Relaxed structures from a DFT study of an O vacancy near the interface of amorphous Al2O3 on amorphous InGaZnO4

They can include metastable forms and reference structures, such as a clean host or a free molecule. Learned potentials proposed many of the starting structures, and made any amorphous part.

A reaction's end (Al52Ga20H2In20O157Zn20, charge +2), relaxed in r2SCAN:
271
Lattice="11 0 0 0 11 0 0 0 25.6374" pbc="T T T"
O 7.57 9.476 0.211
O 0.284 9.901 0.218
Ga 8.31 3.744 0.3
In 2.582 3.948 0.494
Zn 6.956 0.253 0.68
Zn 3.552 0.543 0.674
O 5.701 7.182 0.655
In 9.409 9.085 1.039
Ga 5.697 5.294 1.063
O 8.97 5.325 1.079
In 3.579 7.508 1.075
O 1.397 7.709 1.13
O 5.835 3.222 1.161
In 10.949 6.133 1.153
O 3.845 5.378 1.333
O 9.098 2.659 1.599
Zn 0.007 2.893 1.628
O 3.333 9.828 1.609
O 0.411 0.961 1.725
O 3.096 2.199 1.654
Zn 1.455 9.638 1.828
O 0.935 4.485 2.182
O 5.827 0.295 2.36
O 8.778 10.606 2.445
O 9.649 7.544 2.529
Ga 5.773 2.128 2.567
O 6.395 5.563 2.852
Zn 8.446 5.821 2.927
Ga 10.353 0.309 3.062
O 4.276 7.711 3.095
Ga 2.843 2.034 3.448
Zn 8.85 2.892 3.489
O 0.396 9.742 3.493
In 4.246 9.897 3.503
O 7.141 2.126 3.826
O 1.048 6.726 3.755
O 4.593 2.706 3.905
Zn 4.969 4.716 3.934
Ga 1.34 4.886 3.981
Ga 10.727 7.997 3.969
In 7.348 10.937 4.107
O 2.918 0.399 4.242
O 9.372 4.563 4.241
O 1.624 3.028 4.345
Zn 2.867 7.142 4.299
In 6.019 7.341 4.264
O 10.094 1.475 4.468
O 5.996 9.411 4.491
O 3.209 5.206 4.598
O 7.914 6.913 4.972
Zn 1.568 10.213 5.046
O 2.94 8.866 5.148
O 8.729 10.064 5.445
Ga 5.777 2.473 5.479
O 6.175 4.298 5.514
Zn 0.153 2.94 5.632
O 10.636 8.162 5.777
In 8.291 5.013 5.929
O 6.654 0.956 5.976
O 0.872 4.913 5.952
O 5.055 6.875 6.122
In 9.732 0.546 6.435
In 2.83 4.102 6.425
In 8.621 8.248 6.537
O 4.225 2.418 6.631
Zn 0.289 6.57 6.713
O 0.769 10.772 6.735
In 3.892 8.355 6.934
Zn 2.83 0.968 7.037
O 9.786 2.62 7.035
O 1.572 2.506 7.138
Zn 5.689 5.418 7.294
O 4.174 10.468 7.325
O 9.386 6.346 7.358
O 1.728 7.73 7.621
In 6.391 10.872 7.694
O 7.457 4.415 7.764
O 7.059 8.862 7.813
Ga 0.79 9.332 7.897
O 4.055 4.566 8.129
O 8.479 0.44 8.158
In 8.118 2.566 8.513
Ga 4.47 2.715 8.576
O 6.12 1.884 8.724
In 0.265 3.022 8.698
O 10.14 9.123 8.746
Zn 8.525 5.567 8.968
O 4.2 8.381 9.051
O 3.338 1.228 9.175
O 6.004 6.162 9.195
Ga 3.9 10.293 9.229
O 1.972 9.831 9.331
O 9.496 3.873 9.597
Zn 2.272 7.73 9.571
In 6.315 8.188 9.651
O 10.928 1.248 9.764
O 5.709 10.422 9.866
O 1.68 3.856 9.966
In 9.381 10.925 10.011
Zn 1.636 0.534 10.146
Ga 4.674 5.298 10.104
Ga 9.996 7.949 10.222
O 8.358 7.057 10.252
O 4.566 3.437 10.411
O 0.555 7.057 10.453
O 8.138 1.548 10.613
Zn 6.187 1.316 10.658
O 3.209 6.402 10.67
Ga 2.892 2.957 11.106
In 1.341 5.392 11.432
O 9.745 9.389 11.429
In 9.356 2.965 11.575
O 2.198 1.397 11.755
O 5.433 5.911 11.902
Zn 7.57 6.128 11.872
Ga 4.196 7.495 11.923
O 5.872 8.449 11.918
O 3.38 9.337 11.854
O 5.331 1.2 12.35
O 10.843 4.237 12.292
O 8.02 4.366 12.398
Zn 5.063 10.309 12.376
O 2.744 4.168 12.495
O 10.178 1.347 12.827
Ga 1.01 1.273 13.128
Zn 4.36 4.816 13.122
O 8.324 7.558 13.216
Ga 9.744 8.83 13.206
Ga 2.24 9.038 13.312
O 3.178 7.283 13.444
O 0.485 8.136 13.578
Ga 6.666 8.203 13.661
O 1.495 10.698 13.916
Ga 5.824 1.931 13.975
Al 0.058 4.053 14.005
O 7.649 2.163 14.079
O 5.786 3.917 14.139
Al 7.813 3.977 14.1
O 6.46 9.977 14.067
O 1.048 2.629 14.378
O 0.996 5.481 14.39
O 9.454 9.918 14.655
In 9.301 1.072 14.767
O 9.516 3.818 14.851
Al 0.585 7.084 15.017
H 4.974 1.372 15.144
H 3.36 2.888 15.129
O 7.48 5.459 15.114
O 5.639 7.335 15.093
O 3.132 9.165 15.059
O 3.9 5.577 15.19
Al 3.685 7.44 15.24
Al 5.681 5.33 15.365
Al 2.005 10.396 15.648
Al 6.94 10.065 15.737
Al 2.168 5.104 15.795
O 2.99 3.369 15.878
O 10.047 7.317 15.868
O 2.004 6.927 16.122
Al 1.203 2.406 16.185
Al 8.462 6.511 16.227
O 7.865 8.473 16.211
O 2.236 0.992 16.284
Al 9.753 9.091 16.284
O 0.51 9.63 16.33
O 8.032 0.241 16.356
O 10.461 1.84 16.428
O 0.667 4.176 16.535
Al 9.759 3.54 16.719
O 5.564 9.648 16.736
O 5.591 4.374 16.932
Al 6.208 7.955 17.029
O 7.947 2.849 17.209
O 8.991 5.105 17.238
Al 4.03 3.72 17.33
O 4.194 7.624 17.295
O 6.974 6.394 17.424
Al 7.256 4.442 17.625
O 2.75 10.144 17.629
O 2.78 5.006 17.724
Al 7.825 1.201 17.824
Al 4.236 9.341 17.835
Al 1.005 9.567 18.041
O 4.203 2.201 18.099
O 1.496 2.456 18.11
Al 2.742 6.831 18.131
Al 2.629 1.021 18.16
O 10.097 9.095 18.361
Al 1.087 4.23 18.474
O 1.399 7.949 18.544
O 6.391 0.521 18.618
O 10.257 3.426 18.567
O 6.692 8.446 18.745
O 9.266 0.833 18.811
Al 10.844 1.746 18.808
O 0.183 5.719 18.797
O 0.835 0.137 18.85
Al 9.478 5.012 19.211
Al 7.285 6.801 19.242
Al 10.75 7.392 19.232
O 9.02 6.83 19.346
O 7.503 4.737 19.366
Al 5.104 1.513 19.52
O 4.53 9.33 19.615
Al 9.456 10.267 19.62
O 3.352 0.799 19.847
O 3.456 6.677 19.792
Al 6.353 9.942 19.804
O 1.886 4.186 20.218
O 5.955 6.357 20.346
O 0.455 1.845 20.518
O 6.016 2.783 20.463
O 7.978 10.132 20.487
Al 4.829 7.722 20.68
Al 0.972 0.118 20.752
Al 6.173 4.6 20.804
O 2.08 9.708 20.846
O 5.564 0.337 20.892
O 9.806 4.7 20.936
Al 2.943 5.44 20.945
O 0.128 7.455 20.955
O 10.438 10.281 21.047
Al 3.764 10.421 20.963
Al 1.329 3.008 21.44
O 6.178 8.758 21.434
O 4.362 4.544 21.58
Al 6.609 1.639 21.841
Al 0.069 5.771 21.809
Al 1.672 8.126 21.756
O 3.619 8.166 21.966
O 1.845 6.234 22.079
Al 7.571 9.589 22.132
O 8.277 2.323 22.248
O 7.207 4.845 22.302
Al 8.888 4.181 22.385
O 2.702 2.414 22.458
O 1 0.372 22.551
O 0.483 3.977 22.619
O 3.862 10.89 22.76
Al 4.132 3.368 22.902
Al 10.592 10.182 22.87
O 6.976 0.079 23
O 9.045 9.051 22.98
O 5.609 2.404 23.121
O 9.802 5.93 23.081
Al 2.466 0.826 23.301
O 0.747 8.781 23.256
O 5.023 6.384 23.603
Al 4.152 7.859 23.611
Al 6.589 5.739 23.713
Al 9.282 7.442 23.768
Al 5.345 10.797 23.75
Al 8.726 1.719 23.874
O 10 0.508 24.178
O 9.336 3.535 24.187
O 7.582 7.148 24.193
O 5.364 9.085 24.224
Al 0.125 3.93 24.315
O 4.047 3.465 24.671
O 2.837 8.028 24.748
O 2.156 0.534 24.966
Al 5.713 2.639 25.01
Al 1.052 8.37 25.005
O 6.705 4.591 25.095
O 5.204 0.796 25.226
O 7.512 1.95 25.172
O 1.007 5.149 25.204
O 10.264 7.652 25.234
Al 6.562 8.21 25.199
O 0.593 2.571 25.333
Al 0.446 0.736 25.489

A reaction's end (Al52Ga20H2In20O157Zn20, charge +2), relaxed in r2SCAN:
271
Lattice="11 0 0 0 11 0 0 0 25.6374" pbc="T T T"
O 7.562 9.476 0.204
O 0.279 9.903 0.209
Ga 8.317 3.731 0.287
In 2.579 3.938 0.494
Zn 6.962 0.252 0.695
Zn 3.557 0.539 0.67
O 5.696 7.189 0.664
In 9.401 9.086 1.015
Ga 5.697 5.294 1.054
O 8.967 5.316 1.06
In 10.942 6.13 1.122
In 3.574 7.496 1.089
O 1.395 7.711 1.133
O 5.826 3.222 1.157
O 3.844 5.369 1.34
O 9.102 2.658 1.603
Zn 0.01 2.896 1.632
O 0.405 0.959 1.72
O 3.099 2.176 1.681
O 3.297 9.884 1.691
Zn 1.425 9.636 1.821
O 0.933 4.5 2.159
O 5.808 0.291 2.382
O 8.742 10.615 2.416
O 9.623 7.536 2.501
Ga 5.741 2.129 2.557
O 6.386 5.573 2.847
Zn 8.426 5.813 2.898
Ga 10.315 0.322 3.035
O 4.262 7.72 3.107
Ga 2.833 2.034 3.471
Zn 8.835 2.908 3.485
O 0.345 9.737 3.47
In 4.196 9.907 3.568
O 7.119 2.15 3.812
O 1.034 6.724 3.757
O 4.58 2.711 3.91
Zn 4.956 4.724 3.922
Ga 10.688 7.974 3.942
Ga 1.317 4.884 3.97
In 7.319 10.936 4.091
O 9.361 4.585 4.227
O 1.556 3.022 4.279
Zn 2.856 7.126 4.302
In 6.005 7.352 4.277
O 2.89 0.465 4.463
O 10.052 1.47 4.452
O 5.949 9.429 4.542
O 3.19 5.189 4.588
O 7.899 6.937 4.975
O 2.902 8.87 5.137
Zn 1.443 10.117 5.062
O 8.694 10.047 5.421
Ga 5.829 2.506 5.456
O 6.188 4.335 5.501
Zn 0.162 2.902 5.618
O 10.627 8.156 5.745
In 8.287 5.039 5.921
O 6.7 0.981 5.966
O 0.868 4.903 5.959
O 5.016 6.878 6.126
In 9.675 0.54 6.412
In 2.826 4.124 6.442
In 8.624 8.251 6.54
Zn 2.945 0.961 6.571
O 4.272 2.448 6.596
Zn 0.298 6.58 6.702
O 0.666 10.743 6.717
In 3.872 8.378 6.93
O 9.797 2.608 7.022
O 1.624 2.436 7.058
Zn 5.674 5.429 7.32
O 4.168 10.514 7.284
O 9.396 6.355 7.35
O 1.714 7.764 7.612
In 6.4 10.873 7.665
O 7.461 4.438 7.765
O 7.053 8.862 7.806
Ga 0.763 9.358 7.924
O 4.045 4.557 8.117
O 8.474 0.447 8.168
In 8.118 2.578 8.505
Ga 4.455 2.708 8.548
In 0.295 2.953 8.634
O 6.122 1.891 8.669
O 10.112 9.124 8.764
Zn 8.567 5.561 8.966
O 4.187 8.444 9.03
O 5.975 6.176 9.217
Ga 3.883 10.373 9.183
O 3.393 1.273 9.313
O 1.963 9.86 9.323
O 9.525 3.853 9.57
Zn 2.286 7.761 9.564
In 6.292 8.203 9.642
O 10.901 1.258 9.807
O 5.711 10.436 9.832
O 1.699 3.806 9.89
In 9.358 10.919 10.029
Zn 1.623 0.543 10.154
Ga 4.705 5.293 10.192
Ga 9.984 7.942 10.237
O 8.359 7.029 10.262
O 4.618 3.435 10.402
O 0.557 7.059 10.411
Zn 6.153 1.285 10.577
O 8.105 1.547 10.632
O 3.221 6.428 10.655
Ga 2.927 2.908 11.048
In 1.332 5.357 11.319
O 9.746 9.382 11.447
In 9.396 2.949 11.542
O 2.188 1.391 11.765
Zn 7.547 6.105 11.878
Ga 4.196 7.51 11.924
O 5.882 8.459 11.907
O 3.384 9.344 11.88
O 5.408 5.911 11.96
O 5.288 1.196 12.321
O 10.833 4.268 12.266
O 2.721 4.174 12.384
O 8.017 4.327 12.399
Zn 5.063 10.282 12.432
O 10.155 1.335 12.836
Ga 1.004 1.262 13.131
O 8.328 7.553 13.216
Ga 9.756 8.822 13.23
Zn 4.148 4.96 13.257
Ga 2.232 9.028 13.325
O 3.204 7.273 13.458
Ga 5.938 2.208 13.628
O 0.496 8.118 13.591
Ga 6.673 8.2 13.656
O 1.478 10.685 13.919
Al 0.122 4.068 13.97
O 5.716 3.959 14.089
Al 7.949 4.026 14.128
O 6.46 9.989 14.063
O 7.653 2.219 14.173
O 1.027 2.616 14.35
O 1.062 5.47 14.39
O 9.46 9.912 14.68
In 9.371 1.088 14.821
O 9.589 3.85 14.85
Al 0.62 7.053 15.029
O 3.157 9.185 15.047
H 4.905 1.176 15.102
H 4.402 1.753 15.148
O 7.498 5.461 15.104
O 5.673 7.358 15.096
O 3.943 5.621 15.208
Al 3.701 7.464 15.27
Al 5.705 5.326 15.377
Al 2.012 10.398 15.649
Al 7.004 10.045 15.727
Al 2.217 5.066 15.832
O 2.973 3.412 15.862
O 10.072 7.299 15.868
Al 1.372 2.481 16.141
O 2.038 6.931 16.128
Al 8.48 6.51 16.244
O 7.898 8.467 16.222
O 8.039 0.269 16.34
O 2.272 0.977 16.288
Al 9.796 9.068 16.305
O 0.54 9.615 16.336
O 10.543 1.863 16.444
O 0.666 4.216 16.565
Al 9.849 3.564 16.734
O 5.602 9.666 16.721
O 5.611 4.346 16.91
Al 6.223 7.958 17.025
O 7.982 2.846 17.211
Al 4.005 3.687 17.244
O 9.001 5.101 17.239
O 4.225 7.645 17.296
O 6.978 6.39 17.413
Al 7.267 4.419 17.628
O 2.782 10.137 17.637
Al 7.85 1.207 17.826
O 2.809 5.041 17.782
Al 4.28 9.362 17.84
Al 1.046 9.565 18.047
O 4.24 2.184 18.066
O 1.539 2.472 18.117
Al 2.774 6.84 18.149
Al 2.66 1.034 18.151
O 10.114 9.091 18.351
Al 1.129 4.248 18.48
O 6.418 0.521 18.622
O 10.28 3.43 18.581
O 1.418 7.946 18.557
O 6.703 8.448 18.742
O 0.86 0.134 18.843
O 9.297 0.827 18.793
Al 10.883 1.75 18.759
O 0.193 5.721 18.82
Al 9.497 5.011 19.211
Al 7.294 6.795 19.237
Al 10.764 7.392 19.236
O 9.029 6.834 19.337
O 7.506 4.743 19.365
Al 5.122 1.525 19.506
O 4.556 9.345 19.623
Al 9.479 10.27 19.611
O 3.377 0.814 19.846
O 3.478 6.709 19.82
Al 6.376 9.95 19.807
O 1.899 4.201 20.237
O 5.974 6.37 20.36
O 0.471 1.846 20.5
O 6.023 2.794 20.464
O 8.003 10.135 20.484
Al 0.986 0.127 20.741
Al 4.846 7.735 20.693
Al 6.182 4.609 20.802
O 2.101 9.72 20.848
O 5.587 0.349 20.894
O 9.806 4.709 20.94
Al 2.959 5.452 20.952
O 0.136 7.463 20.962
O 10.459 10.277 21.041
Al 3.782 10.439 20.96
Al 1.335 3.008 21.431
O 6.197 8.772 21.445
O 4.377 4.557 21.595
Al 6.614 1.651 21.834
Al 0.082 5.772 21.805
Al 1.689 8.133 21.75
O 3.633 8.179 21.98
O 1.857 6.244 22.087
Al 7.593 9.601 22.131
O 8.282 2.328 22.244
O 7.214 4.846 22.306
Al 8.896 4.181 22.383
O 1.008 0.38 22.548
O 2.707 2.417 22.459
O 0.486 3.972 22.613
O 3.879 10.903 22.761
Al 4.136 3.368 22.901
Al 10.61 10.184 22.86
O 7.002 0.09 23.01
O 9.062 9.054 22.982
O 5.614 2.402 23.125
O 9.816 5.927 23.087
Al 2.475 0.829 23.297
O 0.768 8.789 23.256
O 5.031 6.399 23.63
Al 4.157 7.873 23.622
Al 6.594 5.74 23.711
Al 5.362 10.807 23.748
Al 9.288 7.44 23.759
Al 8.72 1.707 23.864
O 10.007 0.513 24.176
O 9.344 3.527 24.188
O 7.59 7.147 24.198
O 5.368 9.097 24.229
Al 0.132 3.93 24.306
O 4.045 3.458 24.675
O 2.851 8.05 24.773
O 2.162 0.53 24.965
Al 5.716 2.64 25.009
Al 1.058 8.376 25
O 6.702 4.589 25.094
O 5.213 0.795 25.236
O 7.516 1.953 25.176
O 1.018 5.153 25.188
O 10.272 7.653 25.226
Al 6.557 8.205 25.194
O 0.612 2.578 25.337
Al 0.448 0.74 25.48

A reaction's end (Al52Ga20H2In20O157Zn20, charge +2), relaxed in r2SCAN:
271
Lattice="11 0 0 0 11 0 0 0 25.6374" pbc="T T T"
O 7.562 9.493 0.221
O 0.28 9.92 0.233
Ga 8.287 3.767 0.321
In 2.568 3.961 0.501
O 5.682 7.188 0.636
Zn 6.942 0.271 0.675
Zn 3.548 0.549 0.688
Ga 5.684 5.309 1.084
O 8.955 5.345 1.089
In 3.568 7.521 1.083
O 1.387 7.723 1.136
In 9.402 9.098 1.057
O 5.833 3.241 1.168
In 10.94 6.149 1.174
O 3.831 5.393 1.329
O 3.088 2.212 1.645
O 9.082 2.674 1.606
Zn 10.987 2.904 1.64
O 3.335 9.819 1.597
O 0.409 0.979 1.74
Zn 1.458 9.645 1.843
O 0.924 4.487 2.185
O 5.816 0.296 2.345
O 9.639 7.553 2.544
O 8.786 10.613 2.462
Ga 5.777 2.128 2.565
O 6.392 5.577 2.866
Zn 8.441 5.828 2.948
Ga 10.362 0.315 3.08
O 4.297 7.714 3.096
Ga 2.843 2.037 3.44
Zn 8.839 2.895 3.504
O 0.393 9.741 3.499
In 4.269 9.896 3.488
O 1.044 6.732 3.729
O 7.143 2.107 3.817
O 4.592 2.705 3.893
Zn 4.983 4.715 3.967
Ga 1.341 4.891 3.977
Ga 10.722 7.997 3.985
In 7.369 10.931 4.124
O 2.913 0.382 4.184
O 9.347 4.566 4.258
Zn 2.864 7.145 4.274
In 6.029 7.343 4.302
O 1.634 3.027 4.355
O 10.094 1.479 4.481
O 6.01 9.413 4.49
O 3.209 5.215 4.581
O 7.926 6.927 5.012
Zn 1.592 10.206 5.031
O 2.957 8.857 5.141
Ga 5.751 2.443 5.48
O 6.173 4.262 5.531
O 8.749 10.058 5.479
Zn 0.126 2.958 5.634
O 10.66 8.151 5.792
O 0.856 4.91 5.918
O 6.649 0.935 5.962
In 8.263 5.018 5.951
O 5.087 6.85 6.158
In 2.813 4.063 6.382
In 9.76 0.543 6.46
O 4.179 2.345 6.585
In 8.66 8.252 6.603
Zn 0.295 6.547 6.726
O 0.819 10.764 6.732
In 3.883 8.315 6.933
O 9.755 2.617 7.037
Zn 2.772 0.939 7.057
O 1.528 2.511 7.139
O 4.184 10.43 7.322
Zn 5.649 5.393 7.377
O 9.4 6.322 7.386
O 1.756 7.693 7.617
In 6.37 10.846 7.672
O 7.434 4.428 7.793
O 7.057 8.852 7.863
Ga 0.812 9.294 7.872
O 4.007 4.509 8.063
O 8.453 0.422 8.152
In 8.094 2.555 8.495
Ga 4.429 2.705 8.53
O 10.126 9.062 8.636
O 6.087 1.855 8.66
In 0.261 3.019 8.726
Zn 8.536 5.532 9.002
O 4.206 8.351 9.044
O 3.317 1.202 9.138
Ga 3.878 10.26 9.213
O 5.966 6.094 9.306
O 1.964 9.795 9.328
O 9.479 3.833 9.609
Zn 2.307 7.68 9.587
O 10.924 1.181 9.665
In 6.292 8.137 9.672
O 1.701 3.797 10.007
O 5.639 10.415 9.955
In 9.348 10.93 9.996
Zn 1.629 0.523 10.12
Ga 10.013 7.9 10.123
O 8.36 7.04 10.253
O 4.6 3.373 10.39
Ga 4.74 5.24 10.351
O 0.558 6.986 10.395
Zn 6.122 1.364 10.602
O 8.082 1.546 10.599
O 3.235 6.383 10.738
Ga 2.939 2.926 11.154
O 9.787 9.366 11.31
In 1.367 5.347 11.447
In 9.285 2.951 11.607
O 2.213 1.354 11.742
O 3.381 9.267 11.841
Zn 7.561 6.178 11.934
O 5.894 8.383 11.936
Ga 4.215 7.423 12.031
O 5.418 5.842 12.078
Zn 5.065 10.271 12.166
O 5.228 1.188 12.297
O 10.82 4.207 12.262
O 8.002 4.4 12.407
O 2.845 4.184 12.488
O 10.18 1.294 12.745
Ga 1.002 1.25 13.093
Ga 9.802 8.839 13.071
O 8.334 7.642 13.197
Ga 2.287 9.068 13.323
O 0.541 8.128 13.44
Zn 4.36 4.748 13.461
O 3.208 7.296 13.556
Ga 6.717 8.339 13.704
Ga 5.929 1.938 13.778
O 7.758 2.12 13.932
O 1.466 10.69 13.93
Al 0.013 4.02 13.973
O 6.362 10.103 13.972
Al 7.732 3.986 14.104
O 5.841 3.724 14.163
O 1.055 5.394 14.286
O 0.943 2.575 14.358
O 9.529 9.941 14.499
In 9.365 1.066 14.754
Al 0.673 7.016 14.816
O 9.476 3.845 14.857
O 7.456 5.535 15.054
O 3.126 9.226 15.096
H 5.408 1.173 15.226
O 5.722 7.586 15.191
Al 3.674 7.507 15.348
O 4.088 5.663 15.354
Al 6.348 10.766 15.565
O 10.157 7.224 15.654
Al 1.939 10.395 15.668
O 2.917 3.462 15.81
Al 2.132 5.09 15.782
Al 5.83 5.764 15.79
O 1.985 6.908 16.013
Al 9.791 9.002 15.991
Al 1.347 2.486 16.132
Al 8.563 6.504 16.137
O 7.883 0.266 16.226
O 2.246 0.974 16.317
O 8.147 8.339 16.27
O 0.431 9.644 16.371
O 10.509 1.85 16.462
O 0.616 4.224 16.544
Al 9.801 3.561 16.703
O 5.523 9.775 16.75
Al 6.517 8.255 16.947
O 5.654 4.362 16.978
Al 3.988 3.88 17.105
H 4.939 1.86 17.214
O 7.984 2.801 17.195
O 8.928 5.115 17.223
O 6.817 6.483 17.321
O 4.079 7.652 17.291
Al 7.287 4.339 17.66
O 2.687 10.093 17.66
Al 7.88 1.144 17.764
O 2.761 5.062 17.785
Al 4.197 9.312 17.841
O 4.39 2.268 17.902
O 1.542 2.49 18.115
Al 0.928 9.518 18.092
Al 2.451 0.906 18.165
Al 2.746 6.839 18.207
Al 1.085 4.259 18.482
O 6.397 0.583 18.578
O 10.236 3.44 18.568
O 1.391 7.905 18.559
O 10.188 9.065 18.608
Al 10.833 1.761 18.737
O 6.774 8.546 18.71
O 9.285 0.776 18.768
O 0.14 5.722 18.836
O 0.843 0.159 18.85
Al 9.463 5.026 19.239
Al 7.237 6.824 19.162
O 8.969 6.822 19.337
Al 10.718 7.402 19.282
O 7.478 4.751 19.356
Al 5.16 1.536 19.527
O 4.54 9.343 19.615
O 3.439 0.864 19.706
Al 9.44 10.26 19.685
Al 6.35 9.954 19.827
O 3.451 6.714 19.859
O 1.866 4.221 20.244
O 5.946 6.402 20.31
O 0.442 1.875 20.486
O 6.012 2.812 20.467
O 7.95 10.211 20.532
Al 4.809 7.743 20.72
Al 0.907 0.163 20.794
Al 6.157 4.644 20.801
O 2.068 9.794 20.84
O 5.56 0.362 20.878
Al 3.76 10.482 20.929
O 9.789 4.713 20.961
Al 2.926 5.46 20.982
O 0.113 7.468 21.003
O 10.395 10.342 21.122
Al 1.3 3.031 21.442
O 6.176 8.779 21.432
O 4.361 4.566 21.578
Al 0.066 5.785 21.84
Al 1.66 8.167 21.778
Al 6.612 1.663 21.864
O 3.592 8.233 21.982
O 1.842 6.264 22.119
Al 7.555 9.614 22.162
O 8.27 2.348 22.27
O 7.188 4.876 22.3
O 2.697 2.437 22.436
Al 8.869 4.215 22.409
O 0.973 0.436 22.58
O 0.476 3.995 22.638
O 3.854 10.942 22.735
Al 4.123 3.389 22.899
Al 10.57 10.222 22.925
O 6.945 0.103 23.008
O 9.026 9.074 23.012
O 5.6 2.431 23.122
O 9.783 5.944 23.102
Al 2.457 0.862 23.309
O 0.746 8.833 23.274
O 5.008 6.421 23.552
Al 4.131 7.89 23.62
Al 6.565 5.764 23.717
Al 9.263 7.458 23.786
Al 5.318 10.826 23.755
Al 8.726 1.757 23.9
O 9.982 0.532 24.214
O 9.325 3.559 24.206
O 7.561 7.169 24.199
O 5.348 9.113 24.229
Al 0.113 3.95 24.334
O 4.03 3.487 24.667
O 2.822 8.042 24.757
O 2.156 0.55 24.971
Al 5.698 2.667 25.015
Al 1.041 8.39 25.02
O 6.681 4.61 25.092
O 5.184 0.825 25.224
O 7.495 1.972 25.18
O 0.993 5.171 25.218
O 10.254 7.672 25.243
Al 6.548 8.235 25.207
O 0.588 2.587 25.342
Al 0.449 0.754 25.512
